Relaxed surfaces of N35Ga2Al33Au10 (P3m1)

Miller indices refer to the conventional cell with roughly a = 3.1 Å, c = 109.2 Å. A slab's termination, or an adsorbate's site, needn't be the most stable one. Unless it was free, the lattice is the bulk crystal's, which may come from another functional.

A (0001) slab (33 Al, 10 Au, 2 Ga and 35 N atoms), relaxed in PBEsol with the first 75 atoms held:
80
Lattice="3.1071 0 0 -1.5536 2.6909 0 0 0 121.2619" pbc="T T F"
Au 1.554 0.897 11.371
Au 0 0 13.507
Au 0 1.794 15.667
Au 0 0 17.827
Au 1.554 0.897 19.97
Au 0 1.794 22.098
Au 0 0 24.236
N 0 0 26.355
Ga 0 1.794 26.973
N 0 1.794 28.951
Al 0 0 29.529
N 0 0 31.435
Al 0 1.794 32.025
N 0 1.794 33.929
Al 0 0 34.519
N 0 0 36.423
Al 0 1.794 37.013
N 0 1.794 38.918
Al 0 0 39.508
N 0 0 41.412
Al 0 1.794 42.002
N 0 1.794 43.906
Al 0 0 44.496
N 0 0 46.401
Al 0 1.794 46.991
N 0 1.794 48.895
Al 0 0 49.485
N 0 0 51.389
Al 0 1.794 51.98
N 0 1.794 53.884
Al 0 0 54.474
N 0 0 56.378
Al 0 1.794 56.968
N 0 1.794 58.873
Al 0 0 59.463
N 0 0 61.367
Al 0 1.794 61.958
N 0 1.794 63.862
Al 0 0 64.452
N 0 0 66.356
Al 0 1.794 66.947
N 0 1.794 68.851
Al 0 0 69.441
N 0 0 71.345
Al 0 1.794 71.936
N 0 1.794 73.84
Al 0 0 74.43
N 0 0 76.335
Al 0 1.794 76.925
N 0 1.794 78.829
Al 0 0 79.42
N 0 0 81.324
Al 0 1.794 81.914
N 0 1.794 83.818
Al 0 0 84.409
N 0 0 86.313
Al 0 1.794 86.903
N 0 1.794 88.807
Al 0 0 89.398
N 0 0 91.302
Al 0 1.794 91.892
N 0 1.794 93.796
Al 0 0 94.387
N 0 0 96.291
Al 0 1.794 96.881
N 0 1.794 98.785
Al 0 0 99.376
N 0 0 101.28
Al 0 1.794 101.87
N 0 1.794 103.774
Al 0 0 104.364
N 0 0 106.268
Al 0 1.794 106.859
N 0 1.794 108.763
Al 0 0 109.352
Au 0 0 7.099
Au 0 1.794 9.237
N 0 0 111.257
Ga 0 1.794 111.979
Au 1.554 0.897 114.066
